Relaxed structures from a DFT study of interstitial H near the interface of amorphous HfO2 on amorphous InGa3Zn2O8

They can include metastable forms and reference structures, such as a clean host or a free molecule. Learned potentials proposed many of the starting structures, and made any amorphous part.

A periodic cell (Ga60HHf80In20O320Zn40, charge -1), relaxed in HSE06:
521
Lattice="11 11 0 -11 11 0 0 0 25.96" pbc="T T T"
O 6.281 8.377 0.012
Ga 0.847 4.849 0.17
Ga 0.851 15.852 0.17
O 0.633 1.358 0.401
O 0.609 12.309 0.362
Ga -9.203 9.343 0.574
Ga 1.797 9.342 0.561
O 4.503 5.743 0.731
O -6.679 10.99 0.654
O 4.301 10.966 0.658
O 4.488 16.749 0.737
O 0.497 8.063 0.83
O 0.561 19.003 0.778
O -0.745 5.838 0.945
O 3.435 8.446 0.909
O -7.556 8.46 0.926
O -0.748 16.833 0.939
Zn -6.248 12.896 0.99
Zn 4.758 12.877 0.982
In -1.265 2.454 1.115
In -1.267 13.414 1.088
O -3.321 9.964 1.298
O 7.682 9.976 1.302
O 1.805 5.502 1.661
O -3.841 5.842 1.694
Zn -3.739 11.84 1.7
Zn 7.279 11.865 1.702
O 1.812 16.48 1.674
O -3.822 16.839 1.717
Zn -3.94 7.96 1.771
Zn 7.073 7.953 1.788
In -1.242 9.799 1.826
In 9.742 9.837 1.834
O -10.052 10.354 1.919
O 1.026 10.351 1.945
Ga -6.517 9.765 2.088
Ga 4.498 9.759 2.095
Ga -9.619 12.287 2.15
Ga 1.382 12.254 2.119
O -4.779 13.6 2.139
O 6.219 13.6 2.129
Zn -5.297 15.567 2.117
Zn 5.684 15.562 2.082
O -7.87 13.039 2.172
O 3.131 12.984 2.158
Ga 0.486 6.757 2.262
O -1.997 7.784 2.337
Ga 0.499 17.755 2.252
O -1.973 18.788 2.334
O 0.566 3.028 2.417
In 3.453 6.759 2.444
O 0.558 13.971 2.37
Ga -2.144 5.621 2.542
O -1.668 11.836 2.477
O 9.311 11.885 2.484
O -2.088 14.712 2.547
Ga -2.102 16.601 2.534
In 3.448 17.732 2.516
O -2.109 3.737 2.573
Zn 2.59 3.848 2.704
Zn 2.586 14.802 2.661
O -5.784 8.06 2.867
O 5.214 8.066 2.86
O -5.261 11.04 3.024
O 5.756 11.043 2.997
O 1.703 7.826 3.142
O 1.683 18.864 3.124
O 4.194 15.822 3.347
O 4.205 4.913 3.372
O -7.752 10.214 3.361
O 3.324 10.14 3.464
O -0.396 16.751 3.537
O -0.45 5.803 3.563
Zn -3.426 13.85 3.618
Zn 7.529 13.889 3.632
Ga 1.495 9.628 3.737
Ga -9.554 9.666 3.708
Zn -7.001 12.004 3.692
Zn 4.024 11.987 3.688
Ga 0.135 4.075 3.909
Ga 0.124 15.009 3.865
O -0.688 9.613 3.966
O -0.756 20.664 3.964
O -9.851 11.747 4.073
O 1.168 11.724 4.093
O -2.906 6.098 4.277
O -2.8 17.056 4.297
In -1.929 7.942 4.499
Ga -4.27 10.699 4.508
Ga 6.738 10.652 4.476
In -0.915 11.754 4.508
In 10.072 11.8 4.518
In -1.959 18.971 4.492
O 1.875 4.312 4.561
O 1.858 15.083 4.56
Ga -5.455 7.929 4.695
Ga 5.431 7.873 4.716
O -3.845 8.946 4.676
O 7.085 8.884 4.667
O 3.306 17.703 4.837
O 3.48 6.917 4.889
O -2.972 11.989 4.952
O 8.013 11.972 4.959
O -0.795 13.918 5.027
O -4.437 14.608 5.015
O 6.531 14.642 5.036
O -0.734 2.951 5.07
Ga 3.44 5.076 5.166
Ga 3.396 15.907 5.153
O -7.343 12.914 5.293
O 3.71 12.913 5.281
Ga -3.779 16.194 5.55
O 1.552 20.287 5.548
Ga -3.846 5.244 5.577
O 1.616 9.278 5.595
O 5.906 6.441 5.721
O -5.095 6.566 5.836
O -6.629 8.814 5.874
O 5.895 11.206 6.009
O -5.11 11.301 6.042
In 1.919 12.236 6.014
Ga 2.688 18.951 5.987
In -9.103 12.159 6.059
Zn -5.944 13.917 6.101
Ga 2.781 8.027 6.159
Zn 5.107 13.855 6.156
O 4.589 8.688 6.356
O -1.25 18.896 6.434
O -1.26 7.859 6.462
O -0.188 0.3 6.559
O -0.253 11.264 6.566
Zn 0.031 9.274 6.711
Zn 0.04 20.3 6.745
Ga -0.493 3.355 6.844
O 4.061 4.529 6.832
Ga 7.479 12.051 6.797
Ga -3.501 12.152 6.786
Ga -0.564 14.364 6.79
O 4.084 15.453 6.812
Ga -6.278 10.259 6.966
Ga 4.756 10.364 7.143
O -2.942 5.058 7.182
O -0.464 16.118 7.219
O -0.367 5.109 7.299
O 1.023 13.576 7.326
O -3.062 16.181 7.271
O 1.089 2.559 7.378
Zn 5.703 7.229 7.429
O -7.923 10.95 7.42
O 3.04 10.994 7.39
Zn -5.306 7.449 7.513
O -4.633 13.428 7.503
O -1.857 2.285 7.606
Ga -1.792 6.506 7.617
O -1.924 13.286 7.566
O 6.362 13.303 7.561
Ga -1.885 17.616 7.593
O 2.062 18.397 7.642
O 2.093 7.419 7.743
O 8.352 10.729 7.809
O -2.773 10.779 7.899
O -5.185 9.343 8.077
O 7.443 7.653 8.202
Ga -1.098 11.609 8.213
Ga 9.967 11.619 8.232
Zn 0.906 16.888 8.21
Zn 0.987 5.865 8.329
O -3.402 7.38 8.358
O 5.812 10.398 8.633
In -3.257 3.58 8.663
O 0.448 9.786 8.666
In -3.265 14.636 8.743
Ga 4.26 15.649 8.729
O 0.493 20.862 8.701
Ga 4.204 4.7 8.776
Ga -3.429 9.216 8.796
O -6.438 6.585 8.889
O 4.596 6.661 8.903
Ga 7.477 9.391 8.866
Ga 2.228 10.34 8.916
Ga -8.667 10.379 9.01
Zn -5.585 12.733 8.998
Zn 1.781 13.671 9.022
Zn 1.815 2.603 9.118
O 3.788 13.875 9.145
O -0.776 17.908 9.145
O -0.695 6.85 9.223
Zn 5.492 12.552 9.185
O -7.207 13.91 9.19
Ga 2.825 18.306 9.398
Ga 2.905 7.395 9.483
O 2.435 5.46 9.625
O 3.504 9.189 9.583
O -4.997 15.598 9.604
O 6.061 15.58 9.568
O 2.319 16.433 9.562
O -7.585 9.045 9.677
Ga -0.197 8.659 10.021
O -6.314 11.362 10.012
O 1.97 11.781 9.974
O -1.086 11.985 10.032
O -3.862 12.989 10.024
Ga -0.234 19.718 10.009
O -1.969 9.25 10.113
O 8.981 9.298 10.134
O -8.959 11.82 10.08
O 9.932 11.956 10.065
O 7.217 13.029 10.074
In -4.6 6.575 10.186
In 6.322 6.585 10.27
O -1.921 15.133 10.276
O -4.481 8.811 10.447
O -2.139 4.181 10.457
O 6.448 8.802 10.485
O 1.415 7.852 10.638
Ga -6.099 9.69 10.643
Ga -1.393 16.861 10.6
O 1.294 18.775 10.601
O 0.877 3.243 10.65
Ga -1.406 5.874 10.683
Ga 4.909 9.905 10.676
O 4.846 11.73 10.781
O 1.138 14.123 10.776
Ga -2.69 11.924 10.975
Ga 8.331 11.918 11.022
O -2.816 17.823 11.131
O -2.811 6.838 11.235
Zn -10.46 11.506 11.182
Zn 0.506 11.491 11.155
In 3.323 13.021 11.2
In -7.279 12.833 11.259
Ga 1.797 4.706 11.393
Ga 1.827 15.791 11.396
Zn 7.201 14.465 11.524
O 3.482 3.957 11.718
O 0.012 5.428 11.731
Ga -2.98 8.784 11.678
Ga 7.979 8.776 11.671
Zn -4.339 14.035 11.679
O 3.551 15.062 11.658
O -0.018 16.342 11.701
O -5.866 6.727 11.858
O 5.002 6.691 11.872
O 0.146 9.628 11.864
O 0.146 20.631 11.861
In -0.771 3.164 12.031
In -0.834 14.185 11.97
H -5.62 12.908 12.078
O -3.217 10.664 12.185
O 7.731 10.662 12.213
O 4.573 9.432 12.403
O -6.281 9.559 12.429
Ga 1.18 8.063 12.526
O -2.736 13.118 12.461
O 8.333 13.103 12.501
Ga 4.724 16.11 12.511
Ga 1.14 19.041 12.483
Ga 4.615 5.078 12.554
O -0.061 12.358 12.814
O 2.133 17.35 12.829
O -0.019 1.327 12.856
O 2.142 6.369 12.896
O -8.192 11.91 12.884
O 2.788 11.972 12.913
O 6.211 15.137 12.95
O -4.78 15.289 13.001
Zn -5.252 8.089 13.207
Zn 5.686 8.062 13.188
O 1.288 3.757 13.29
O 7.599 8.194 13.341
O 1.338 14.776 13.329
O -3.355 8.27 13.381
O -0.385 18.43 13.428
O -0.363 7.468 13.468
Zn -0.613 10.43 13.453
Zn 10.412 10.417 13.468
Zn -7.536 10.207 13.643
Zn 3.461 10.258 13.627
O -1.277 4.225 13.806
O -1.257 15.182 13.815
Hf 0.27 5.56 13.871
Hf 0.265 16.53 13.859
Hf 1.601 1.985 14.049
O 2.152 19.642 14.034
O 2.141 8.667 14.09
Hf -3.576 11.8 14.077
Hf 7.433 11.798 14.087
Hf 1.542 12.995 14.07
O 4.259 5.242 14.418
O 4.315 16.268 14.362
Zn -2.077 18.454 14.525
Zn -2.052 7.487 14.552
Hf 3.18 6.938 14.736
O -2.068 10.687 14.725
O 8.946 10.685 14.728
O 5.747 13.033 14.695
O -5.231 13.066 14.727
Hf 3.187 17.934 14.706
O 4.936 7.942 14.977
O -6.072 7.964 14.957
Hf 5.747 15.025 15.021
Hf -5.245 15.056 15.036
O -10.459 10.772 15.072
O 0.528 10.798 15.06
O -4.866 10.635 15.277
O 6.14 10.625 15.281
O -2.513 13.132 15.319
O 8.499 13.135 15.327
O 1.66 5.676 15.39
O 1.668 16.697 15.366
O -7.677 10.595 15.544
O 3.321 10.599 15.539
O 3.026 13.45 15.488
O -7.945 13.458 15.472
O -3.667 5.056 15.586
O -0.923 5.959 15.624
O -3.652 16.075 15.613
O -0.918 16.949 15.609
O 0.443 2.196 15.718
O 0.405 13.205 15.748
Hf -1.856 4.094 15.798
Hf -1.852 15.088 15.804
Hf 1.582 9.473 16.147
Hf -1.051 11.851 16.097
Hf 9.974 11.853 16.091
Hf -6.38 12.016 16.101
Hf 4.608 12.012 16.102
O -3.035 18.919 16.146
O -3.047 7.899 16.168
Hf -9.405 9.463 16.159
Hf -4.834 8.867 16.438
Hf 6.169 8.862 16.436
O 2.702 7.686 16.621
O 2.723 18.688 16.599
O 0 8.119 16.721
O 0.011 19.111 16.714
O -0.043 4.108 17.049
O 5.417 14.93 17.013
O -5.57 14.961 17.044
Hf 1.838 2.997 17.126
Hf 0.675 6.208 17.085
Hf 1.83 13.99 17.141
O -0.04 15.12 17.055
Hf 0.679 17.203 17.073
O -5.514 7.174 17.54
O -0.901 10.387 17.5
O 10.106 10.386 17.493
O 5.492 7.172 17.555
O -5.058 12.2 17.62
O 5.936 12.194 17.618
O -2.551 4.27 17.71
Hf -1.865 8.496 17.749
O -2.548 15.266 17.719
Hf -1.86 19.497 17.736
Hf -4.148 5.611 17.797
Hf -4.15 16.605 17.814
O -1.46 1.829 17.874
O -3.513 9.695 17.909
O 7.491 9.689 17.914
O -8.838 10.094 17.901
O 2.164 10.101 17.892
O -1.469 12.837 17.877
O -7.496 12.888 17.872
O 3.496 12.884 17.883
O 2.17 4.826 18.015
O -6.047 9.687 17.951
O 4.954 9.683 17.955
O 2.175 15.829 18.006
Hf -7.311 8.07 18.441
Hf 3.687 8.068 18.445
O 1.065 1.786 18.535
O 1.05 12.776 18.55
O -2.761 6.837 18.681
O -2.749 17.843 18.673
Hf -5.723 13.837 18.802
Hf 5.274 13.833 18.796
Hf -0.938 3.638 18.895
O -0.246 5.752 18.914
Hf -0.941 14.647 18.899
O -0.241 16.762 18.911
O 1.657 7.507 19.002
O 1.663 18.513 18.989
Hf -4.601 10.93 19.221
Hf 6.392 10.921 19.217
Hf -0.931 11.423 19.246
Hf 10.058 11.408 19.247
Hf -8.335 11.513 19.304
Hf 2.663 11.502 19.31
O -4.906 15.745 19.443
O 6.079 15.75 19.412
O -0.862 19.441 19.544
O -0.869 8.423 19.553
O 3.833 6.432 19.671
O 3.833 17.434 19.665
O -4.092 13.085 19.804
O 6.904 13.088 19.8
Hf 1.773 5.614 19.922
Hf 1.774 16.622 19.914
O -6.385 11.932 19.984
O 4.614 11.928 19.987
O -7.745 9.407 20.099
O 3.252 9.405 20.099
O -2.638 10.8 20.116
O 8.35 10.802 20.12
O -10.228 10.789 20.161
O 0.771 10.778 20.163
O 0.725 3.89 20.329
O -2.142 4.51 20.265
O 0.731 14.897 20.322
O -2.14 15.523 20.267
O -1.125 2.068 20.445
Hf -1.546 6.492 20.442
O -6.813 14.438 20.435
O 4.193 14.436 20.433
Hf -1.54 17.505 20.437
Hf 0.96 8.766 20.517
O -1.13 13.079 20.452
Hf 0.971 19.774 20.507
O 6.134 9.749 20.944
O -4.862 9.753 20.94
O -8.644 12.602 21.13
O 2.354 12.604 21.131
Hf 4.728 5.319 21.187
Hf 4.724 16.32 21.179
O 0.401 6.785 21.274
O -2.945 7.684 21.322
Hf -3.414 14.275 21.274
Hf 7.582 14.269 21.275
O 0.407 17.797 21.263
O -2.945 18.689 21.319
Hf 0.553 2.28 21.531
Hf 0.553 13.293 21.531
O 2.65 5.594 21.748
O 2.649 16.596 21.742
Hf -2.897 9.627 21.803
Hf 8.097 9.628 21.806
Hf 4.364 9.046 21.868
Hf -6.635 9.05 21.871
O -0.729 9.473 21.935
O -0.739 20.49 21.926
O -4.383 4.911 21.976
O -5.719 7.182 22.004
O 5.284 7.182 22.01
Hf -6.799 13.004 21.998
Hf 4.2 13.003 21.996
O -4.378 15.911 21.992
O 2.272 8.437 22.154
O 2.273 19.442 22.152
O -1.887 5.712 22.477
O -6.779 10.964 22.529
O 4.218 10.961 22.528
O 6.212 13.149 22.506
O -4.788 13.152 22.502
O -1.875 16.719 22.469
O -2.317 2.807 22.915
Hf -3.783 6.684 22.943
O -2.322 13.82 22.922
O -6.777 14.966 22.901
O 4.219 14.964 22.899
Hf -3.77 17.679 22.944
O 0.46 3.458 23.131
Hf 1.621 6.765 23.075
O 0.455 14.466 23.129
Hf 1.62 17.769 23.07
O 0.424 0.926 23.241
O 0.426 11.928 23.231
O -3.829 8.717 23.468
O 7.184 8.708 23.483
O -2.33 10.743 23.491
O 8.663 10.745 23.499
Hf -0.342 10.147 23.744
Hf -0.352 21.146 23.74
Hf -1.35 4.359 23.848
Hf -1.358 15.375 23.862
O 0.318 8.201 23.973
O -6.738 8.921 24.02
O 4.275 8.921 24.016
O -7.845 12.707 24.026
O 3.153 12.703 24.027
O 0.302 19.201 23.95
O 3.092 6.361 24.408
Hf -3.911 13.209 24.4
Hf 7.091 13.211 24.404
O 3.087 17.359 24.403
O 0.29 5.787 24.502
O -5.233 5.965 24.463
O 5.778 5.962 24.465
O 0.295 16.787 24.501
Hf -7.082 10.856 24.566
Hf 3.915 10.856 24.561
Hf 1.262 2.175 24.675
O -2.557 6.634 24.732
O -4.921 11.313 24.676
O 6.075 11.314 24.691
Hf 1.254 13.179 24.666
O -2.542 17.589 24.729
Hf 4.129 4.484 24.78
Hf 4.127 15.486 24.777
O -2.993 3.957 25.011
O -9.073 10.295 24.985
O 1.928 10.277 24.967
O -2.988 14.942 25.034
Hf -3.517 9.942 25.133
Hf 7.484 9.945 25.142
Hf -0.825 7.353 25.394
Hf -6.396 7.452 25.378
Hf 4.624 7.452 25.358
O -5.594 14.008 25.4
O 5.406 14.008 25.402
Hf -0.82 18.357 25.391
O -0.349 3.496 25.529
O 2.311 3.828 25.458
O -1.409 9.412 25.508
O -0.341 14.492 25.527
O 2.314 14.822 25.464
O -1.405 20.406 25.515
Zn -3.804 5.503 25.79
Zn -3.802 16.491 25.808
O -2.799 12.311 25.888
O 8.213 12.328 25.886
O -4.73 8.381 25.957
